Relaxed structures from a DFT study of the etch step CH3Cl(g) → CH3 (on 1 O) + Cl (on 2 In) (CH3Cl breaking its C-Cl bond) on bare bixbyite In2O3(111)

They can include metastable forms, forms that only their symmetry keeps from distorting, and reference structures, such as a clean host or a free molecule. Many lattices were held, and may come from another functional. Learned potentials proposed many of the starting structures, and made any amorphous part.

A slab (1 C, 1 Cl, 3 H, 48 In and 72 O atoms), relaxed in r2SCAN+rVV10 with the first 40 atoms held:
125
Lattice="14.3236 0 0 -7.1618 12.4046 0 0 0 25" pbc="T T F"
O -0.072 6.263 6
O 1.769 9.211 6
O -1.705 9.331 6
O 3.417 6.011 6.369
O -3.668 6.436 6.37
O 0.243 12.359 6.369
O 10.505 0.03 6.508
O 8.788 2.981 6.468
O 1.933 3.287 6.508
O 5.347 3.3 6.468
O 7.343 6.12 6.468
O 9.039 9.083 6.508
In -0.003 8.268 6.784
In 6.966 1.944 6.857
In 9.152 5.06 6.857
In 5.36 5.396 6.857
In -1.804 5.543 6.966
In 3.259 8.071 6.965
In -1.463 11.191 6.966
In 10.611 2.016 7.104
In 3.6 2.203 7.105
In 1.517 5.307 7.093
In 7.267 8.181 7.105
In -3.327 8.433 7.094
In 1.802 11.065 7.093
In 0.326 2.225 7.333
In -5.4 11.005 7.333
In 5.066 11.575 7.333
O 1.904 0.682 7.372
O 12.775 1.308 7.37
O 6.798 10.41 7.373
O 5.116 0.781 7.595
O 11.085 4.04 7.595
O 5.277 7.579 7.595
O -0.346 4.232 7.854
O 3.665 9.989 7.854
O -3.326 10.585 7.854
O 1.596 7.308 8.069
O -1.633 7.364 8.07
O 0.03 10.133 8.069
O 7.221 2.195 8.967
O 5.454 5.051 8.966
O 8.806 5.157 8.965
O 10.519 1.815 9.242
O 3.474 2.382 9.243
O 7.488 8.205 9.244
O 1.931 4.863 9.377
O -3.92 8.295 9.373
O 1.978 11.643 9.375
O 0.307 1.986 9.478
O -5.599 11.143 9.478
O 5.283 11.679 9.479
In 2.045 0.829 9.85
In 5.358 1.283 9.771
In 10.527 3.989 9.764
In 5.601 7.125 9.765
In 12.579 1.357 9.856
In 6.853 10.219 9.854
In -0.004 4.133 9.986
In 7.162 4.135 9.987
In -3.586 10.335 9.98
In 3.579 10.337 9.986
In 1.74 6.908 10.122
In -2.05 7.441 10.123
In 0.304 10.457 10.131
In 8.719 1.142 10.213
In 3.792 4.277 10.206
In 8.969 6.98 10.211
O -0.311 6.282 10.498
O 1.883 8.988 10.492
O -1.575 9.53 10.488
O -1.937 3.404 10.601
O 5.179 9.027 10.601
O -3.249 12.375 10.598
O 10.849 5.884 10.734
O 3.802 6.451 10.734
O 6.833 0.066 10.76
O 5.514 3.115 11.005
O 8.867 3.229 11.009
O 7.098 6.071 11.011
O 1.634 0.907 11.909
O 12.73 0.961 11.912
O 7.127 10.544 11.91
O 0.343 4.032 12.116
O -3.846 10.089 12.108
O 3.495 10.685 12.119
O 9.067 0.704 12.353
O 3.238 4.219 12.377
O 9.201 7.489 12.378
In -0.329 6.044 12.64
O 1.549 6.954 12.612
O -1.911 7.585 12.609
In 2.092 9.093 12.635
In -1.771 9.668 12.63
O 0.355 10.245 12.564
In 7.099 0.058 12.916
In -1.518 2.963 12.889
In 10.722 6.065 12.87
In 3.71 6.25 12.87
In 5.354 9.608 12.887
In -3.832 12.24 12.872
In 11.061 0.199 13.024
In 1.804 2.727 13.022
In 8.622 9.482 13.018
In 8.967 2.872 13.115
In 5.173 3.204 13.107
In 7.354 6.325 13.118
In 0.002 0.001 13.206
O 6.981 2.158 13.525
O -1.933 4.983 13.483
O 8.975 4.971 13.522
O 5.531 5.286 13.521
O 3.815 8.236 13.481
O -1.885 11.583 13.489
O 3.672 1.829 13.643
O 10.909 2.263 13.635
O 6.916 8.315 13.628
O 0.073 2.009 13.999
O -5.451 11.343 13.994
O 5.389 11.461 13.997
Cl 0.837 12.043 15.544
H 5.683 0.01 15.818
H 6.644 1.511 16.015
C 6.563 0.46 16.274
H 6.617 0.285 17.345

A slab (1 C, 1 Cl, 3 H, 48 In and 72 O atoms), relaxed in r2SCAN+rVV10 with the first 40 atoms held:
125
Lattice="14.3236 0 0 -7.1618 12.4046 0 0 0 25" pbc="T T F"
O -0.072 6.263 6
O 1.769 9.211 6
O -1.705 9.331 6
O 3.417 6.011 6.369
O -3.668 6.436 6.37
O 0.243 12.359 6.369
O 10.505 0.03 6.508
O 8.788 2.981 6.468
O 1.933 3.287 6.508
O 5.347 3.3 6.468
O 7.343 6.12 6.468
O 9.039 9.083 6.508
In -0.003 8.268 6.784
In 6.966 1.944 6.857
In 9.152 5.06 6.857
In 5.36 5.396 6.857
In -1.804 5.543 6.966
In 3.259 8.071 6.965
In -1.463 11.191 6.966
In 10.611 2.016 7.104
In 3.6 2.203 7.105
In 1.517 5.307 7.093
In 7.267 8.181 7.105
In -3.327 8.433 7.094
In 1.802 11.065 7.093
In 0.326 2.225 7.333
In -5.4 11.005 7.333
In 5.066 11.575 7.333
O 1.904 0.682 7.372
O 12.775 1.308 7.37
O 6.798 10.41 7.373
O 5.116 0.781 7.595
O 11.085 4.04 7.595
O 5.277 7.579 7.595
O -0.346 4.232 7.854
O 3.665 9.989 7.854
O -3.326 10.585 7.854
O 1.596 7.308 8.069
O -1.633 7.364 8.07
O 0.03 10.133 8.069
O 7.209 2.209 8.965
O 5.447 5.053 8.968
O 8.801 5.176 8.954
O 10.519 1.824 9.237
O 3.488 2.376 9.246
O 7.484 8.208 9.243
O 1.925 4.861 9.4
O -3.932 8.285 9.354
O 1.973 11.641 9.351
O 0.297 1.981 9.496
O -5.601 11.156 9.484
O 5.286 11.682 9.479
In 2.045 0.842 9.839
In 5.377 1.261 9.778
In 10.521 3.996 9.761
In 5.592 7.127 9.772
In 6.848 10.219 9.849
In 12.558 1.345 9.903
In -0.025 4.143 9.982
In 7.163 4.148 9.975
In -3.594 10.317 9.961
In 3.574 10.346 9.991
In 1.74 6.923 10.132
In -2.058 7.441 10.12
In 0.303 10.455 10.136
In 8.713 1.149 10.186
In 3.79 4.268 10.205
In 8.962 6.981 10.207
O -0.312 6.295 10.502
O 1.905 8.986 10.512
O -1.601 9.527 10.462
O -1.947 3.405 10.611
O 5.182 9.024 10.603
O -3.256 12.363 10.588
O 10.846 5.89 10.734
O 6.837 0.065 10.777
O 3.8 6.41 10.765
O 5.501 3.117 11.012
O 8.858 3.282 10.995
O 7.085 6.077 11.016
O 1.749 0.994 11.94
O 7.136 10.576 11.901
O 12.695 0.963 11.97
O 0.315 4.063 12.111
O -3.856 10.066 12.093
O 3.516 10.702 12.107
O 9.102 0.789 12.241
O 9.194 7.503 12.369
O 3.279 4.139 12.46
O 0.322 10.209 12.457
In -0.341 6.072 12.647
O 1.553 6.956 12.637
O -1.925 7.595 12.61
In -1.767 9.676 12.609
In 2.102 9.156 12.688
In -3.819 12.175 12.789
In -1.569 2.963 12.902
In 10.711 6.072 12.872
In 3.683 6.264 12.894
In 5.346 9.635 12.891
In 7.229 0.006 12.988
In 1.738 2.798 13.021
In 8.608 9.496 13.014
In 8.976 2.879 13.099
In 5.282 3.276 13.101
In 7.361 6.357 13.117
In 14.301 0.017 13.211
In 10.967 0.165 13.186
O -1.872 11.62 13.432
O 6.989 2.148 13.527
O -1.941 4.994 13.482
O 8.96 4.986 13.516
O 5.526 5.335 13.539
O 3.818 8.25 13.484
O 6.915 8.342 13.629
O 10.893 2.278 13.687
O 3.729 1.835 13.879
O 0.081 2.028 14.012
O -5.434 11.383 13.965
O 5.417 11.456 14.022
Cl 1.775 11.674 14.853
C 3.881 1.501 15.285
H 4.84 1 15.44
H 3.069 0.832 15.588
H 3.841 2.41 15.896

A slab (1 C, 1 Cl, 3 H, 48 In and 72 O atoms), relaxed in r2SCAN+rVV10 with the first 40 atoms held:
125
Lattice="14.3236 0 0 -7.1618 12.4046 0 0 0 25" pbc="T T F"
O -0.072 6.263 6
O 1.769 9.211 6
O -1.705 9.331 6
O 3.417 6.011 6.369
O -3.668 6.436 6.37
O 0.243 12.359 6.369
O 10.505 0.03 6.508
O 8.788 2.981 6.468
O 1.933 3.287 6.508
O 5.347 3.3 6.468
O 7.343 6.12 6.468
O 9.039 9.083 6.508
In -0.003 8.268 6.784
In 6.966 1.944 6.857
In 9.152 5.06 6.857
In 5.36 5.396 6.857
In -1.804 5.543 6.966
In 3.259 8.071 6.965
In -1.463 11.191 6.966
In 10.611 2.016 7.104
In 3.6 2.203 7.105
In 1.517 5.307 7.093
In 7.267 8.181 7.105
In -3.327 8.433 7.094
In 1.802 11.065 7.093
In 0.326 2.225 7.333
In -5.4 11.005 7.333
In 5.066 11.575 7.333
O 1.904 0.682 7.372
O 12.775 1.308 7.37
O 6.798 10.41 7.373
O 5.116 0.781 7.595
O 11.085 4.04 7.595
O 5.277 7.579 7.595
O -0.346 4.232 7.854
O 3.665 9.989 7.854
O -3.326 10.585 7.854
O 1.596 7.308 8.069
O -1.633 7.364 8.07
O 0.03 10.133 8.069
O 7.22 2.203 8.964
O 5.453 5.049 8.966
O 8.807 5.154 8.967
O 10.52 1.813 9.242
O 3.469 2.386 9.242
O 7.491 8.2 9.24
O 1.927 4.869 9.381
O -3.92 8.296 9.375
O 1.978 11.64 9.375
O 0.305 1.986 9.48
O -5.597 11.142 9.477
O 5.285 11.677 9.476
In 5.348 1.292 9.763
In 10.528 3.987 9.765
In 5.603 7.118 9.762
In 6.856 10.217 9.84
In 2.042 0.828 9.852
In 12.579 1.353 9.859
In -0.005 4.136 9.988
In 7.161 4.133 9.99
In -3.583 10.338 9.982
In 3.576 10.329 9.982
In 1.74 6.92 10.127
In -2.05 7.439 10.123
In 0.306 10.448 10.134
In 8.717 1.141 10.205
In 3.788 4.279 10.21
In 8.971 6.978 10.21
O -0.308 6.287 10.505
O 1.885 8.99 10.521
O -1.579 9.527 10.486
O -1.937 3.4 10.604
O 5.187 9.021 10.59
O -3.252 12.379 10.601
O 6.825 0.071 10.723
O 10.852 5.881 10.734
O 3.8 6.453 10.732
O 5.511 3.116 11.01
O 8.868 3.219 11.011
O 7.099 6.069 11.012
O 1.623 0.902 11.909
O 12.714 0.95 11.918
O 7.131 10.541 11.901
O 0.338 4.033 12.119
O -3.846 10.092 12.113
O 3.518 10.682 12.098
O 9.042 0.688 12.365
O 3.231 4.224 12.378
O 9.201 7.487 12.376
O 0.34 10.277 12.536
In -0.325 6.047 12.648
O 1.545 6.976 12.644
O -1.912 7.585 12.615
In -1.77 9.668 12.631
In 2.094 9.129 12.691
In 5.365 9.597 12.848
In 7.048 0.084 12.86
In -1.529 2.957 12.889
In 10.722 6.065 12.87
In 3.702 6.252 12.866
In -3.839 12.24 12.886
In 11.042 0.18 13.029
In 1.794 2.727 13.019
In 8.624 9.48 13.018
In 8.96 2.867 13.118
In 5.166 3.205 13.118
In 7.351 6.322 13.119
In 14.319 -0.001 13.199
O 6.975 2.145 13.514
O -1.936 4.979 13.482
O 8.973 4.967 13.517
O 5.529 5.285 13.521
O 3.84 8.23 13.479
O -1.885 11.587 13.483
O 3.659 1.833 13.628
O 10.898 2.245 13.639
O 6.919 8.315 13.633
O 0.062 2.005 13.996
O -5.463 11.34 13.995
O 5.389 11.446 14.004
Cl 2.081 10.546 15.222
H 4.366 10.718 15.814
H 3.758 9.031 15.891
C 3.56 10.067 16.156
H 3.315 10.193 17.207

A slab (1 C, 1 Cl, 3 H, 48 In and 72 O atoms), relaxed in r2SCAN+rVV10 with the first 40 atoms held:
125
Lattice="14.3236 0 0 -7.1618 12.4046 0 0 0 25" pbc="T T F"
O -0.072 6.263 6
O 1.769 9.211 6
O -1.705 9.331 6
O 3.417 6.011 6.369
O -3.668 6.436 6.37
O 0.243 12.359 6.369
O 10.505 0.03 6.508
O 8.788 2.981 6.468
O 1.933 3.287 6.508
O 5.347 3.3 6.468
O 7.343 6.12 6.468
O 9.039 9.083 6.508
In -0.003 8.268 6.784
In 6.966 1.944 6.857
In 9.152 5.06 6.857
In 5.36 5.396 6.857
In -1.804 5.543 6.966
In 3.259 8.071 6.965
In -1.463 11.191 6.966
In 10.611 2.016 7.104
In 3.6 2.203 7.105
In 1.517 5.307 7.093
In 7.267 8.181 7.105
In -3.327 8.433 7.094
In 1.802 11.065 7.093
In 0.326 2.225 7.333
In -5.4 11.005 7.333
In 5.066 11.575 7.333
O 1.904 0.682 7.372
O 12.775 1.308 7.37
O 6.798 10.41 7.373
O 5.116 0.781 7.595
O 11.085 4.04 7.595
O 5.277 7.579 7.595
O -0.346 4.232 7.854
O 3.665 9.989 7.854
O -3.326 10.585 7.854
O 1.596 7.308 8.069
O -1.633 7.364 8.07
O 0.03 10.133 8.069
O 7.221 2.196 8.967
O 5.449 5.046 8.965
O 8.805 5.15 8.966
O 10.519 1.811 9.243
O 3.471 2.387 9.241
O 7.487 8.202 9.24
O 1.928 4.864 9.378
O -3.916 8.297 9.37
O 1.98 11.64 9.381
O 0.306 1.986 9.477
O -5.598 11.143 9.477
O 5.288 11.674 9.481
In 2.044 0.829 9.846
In 5.352 1.291 9.764
In 10.529 3.987 9.767
In 5.6 7.122 9.763
In 12.581 1.354 9.853
In 6.861 10.214 9.864
In -0.005 4.133 9.985
In 7.158 4.132 9.989
In -3.581 10.338 9.983
In 3.583 10.333 9.988
In 1.735 6.91 10.125
In -2.052 7.442 10.126
In 0.301 10.452 10.127
In 8.72 1.14 10.212
In 3.789 4.279 10.21
In 8.969 6.976 10.2
O -0.313 6.283 10.499
O 1.873 8.993 10.502
O -1.569 9.53 10.51
O -1.936 3.398 10.601
O 5.184 9.024 10.606
O -3.247 12.382 10.594
O 6.83 0.062 10.735
O 10.855 5.879 10.732
O 3.797 6.456 10.733
O 5.512 3.111 11.012
O 8.867 3.215 11.012
O 7.085 6.064 11.008
O 1.628 0.904 11.903
O 12.727 0.953 11.909
O 7.147 10.524 11.923
O 0.339 4.033 12.115
O -3.847 10.107 12.101
O 3.502 10.68 12.119
O 9.185 7.479 12.33
O 9.046 0.685 12.38
O 3.234 4.225 12.377
In -0.334 6.043 12.64
O 1.543 6.959 12.614
O -1.918 7.584 12.61
In 2.091 9.1 12.644
O 0.354 10.259 12.622
In -1.783 9.665 12.662
In 7.052 0.081 12.871
In -1.524 2.961 12.885
In 10.712 6.075 12.875
In 3.707 6.252 12.869
In 5.371 9.598 12.893
In -3.837 12.246 12.871
In 11.062 0.189 13.021
In 1.797 2.728 13.017
In 8.657 9.462 13.044
In 8.962 2.872 13.119
In 5.169 3.207 13.119
In 7.354 6.329 13.113
In -7.161 12.401 13.194
O 6.978 2.145 13.519
O -1.942 4.98 13.476
O 8.97 4.97 13.518
O 5.53 5.289 13.519
O 3.819 8.237 13.482
O -1.887 11.595 13.485
O 3.661 1.835 13.628
O 10.903 2.251 13.629
O 6.933 8.313 13.667
O 0.066 2.007 13.993
O -5.456 11.357 14.006
O 5.392 11.455 13.998
Cl -3.844 8.604 15.214
H -5.029 10.477 16.005
C -4.813 9.506 16.451
H 8.604 8.929 16.616
H -4.201 9.564 17.346

A slab (1 C, 1 Cl, 3 H, 48 In and 72 O atoms), relaxed in r2SCAN+rVV10 with the first 40 atoms held:
125
Lattice="14.3236 0 0 -7.1618 12.4046 0 0 0 25" pbc="T T F"
O -0.072 6.263 6
O 1.769 9.211 6
O -1.705 9.331 6
O 3.417 6.011 6.369
O -3.668 6.436 6.37
O 0.243 12.359 6.369
O 10.505 0.03 6.508
O 8.788 2.981 6.468
O 1.933 3.287 6.508
O 5.347 3.3 6.468
O 7.343 6.12 6.468
O 9.039 9.083 6.508
In -0.003 8.268 6.784
In 6.966 1.944 6.857
In 9.152 5.06 6.857
In 5.36 5.396 6.857
In -1.804 5.543 6.966
In 3.259 8.071 6.965
In -1.463 11.191 6.966
In 10.611 2.016 7.104
In 3.6 2.203 7.105
In 1.517 5.307 7.093
In 7.267 8.181 7.105
In -3.327 8.433 7.094
In 1.802 11.065 7.093
In 0.326 2.225 7.333
In -5.4 11.005 7.333
In 5.066 11.575 7.333
O 1.904 0.682 7.372
O 12.775 1.308 7.37
O 6.798 10.41 7.373
O 5.116 0.781 7.595
O 11.085 4.04 7.595
O 5.277 7.579 7.595
O -0.346 4.232 7.854
O 3.665 9.989 7.854
O -3.326 10.585 7.854
O 1.596 7.308 8.069
O -1.633 7.364 8.07
O 0.03 10.133 8.069
O 7.221 2.196 8.967
O 5.454 5.052 8.966
O 8.806 5.159 8.965
O 10.519 1.815 9.242
O 3.473 2.382 9.243
O 7.487 8.205 9.244
O 1.93 4.863 9.378
O -3.92 8.295 9.373
O 1.978 11.643 9.375
O 0.306 1.986 9.479
O -5.599 11.144 9.478
O 5.283 11.68 9.479
In 5.357 1.283 9.771
In 10.528 3.99 9.764
In 5.6 7.126 9.765
In 2.044 0.829 9.851
In 12.579 1.358 9.855
In 6.853 10.22 9.854
In -0.004 4.133 9.986
In 7.161 4.136 9.986
In -3.586 10.336 9.98
In 3.579 10.337 9.986
In 1.74 6.908 10.123
In -2.05 7.441 10.123
In 0.304 10.456 10.131
In 8.718 1.143 10.211
In 3.791 4.277 10.207
In 8.969 6.981 10.211
O -0.311 6.283 10.499
O 1.884 8.988 10.492
O -1.575 9.53 10.488
O -1.937 3.405 10.601
O 5.179 9.028 10.602
O -3.25 12.375 10.598
O 10.849 5.884 10.735
O 3.801 6.451 10.735
O 6.833 0.066 10.757
O 5.513 3.116 11.004
O 8.868 3.231 11.007
O 7.098 6.072 11.012
O 1.634 0.907 11.91
O 12.73 0.962 11.912
O 7.127 10.546 11.911
O 0.343 4.032 12.117
O -3.846 10.09 12.109
O 3.494 10.686 12.119
O 9.067 0.706 12.349
O 3.238 4.22 12.377
O 9.201 7.49 12.377
In -0.329 6.044 12.641
O 1.548 6.954 12.614
O -1.911 7.586 12.611
In 2.092 9.094 12.635
In -1.771 9.668 12.629
O 0.355 10.246 12.561
In 7.1 0.059 12.912
In -1.518 2.964 12.889
In 10.722 6.066 12.87
In 3.709 6.251 12.871
In 5.354 9.61 12.887
In -3.833 12.24 12.873
In 11.061 0.201 13.022
In 1.804 2.728 13.023
In 8.622 9.483 13.018
In 8.968 2.874 13.113
In 5.172 3.205 13.105
In 7.353 6.326 13.118
In 0.001 0.001 13.207
O 6.981 2.159 13.52
O -1.933 4.984 13.484
O 8.975 4.972 13.522
O 5.531 5.287 13.52
O 3.814 8.238 13.482
O -1.884 11.585 13.486
O 3.673 1.83 13.643
O 10.908 2.264 13.633
O 6.915 8.316 13.628
O 0.073 2.009 14
O -5.451 11.343 13.994
O 5.387 11.463 13.997
Cl 0.833 12.054 15.538
H -1.488 12.393 15.808
H 6.61 1.513 15.949
C 6.546 0.469 16.246
H 6.608 0.333 17.321
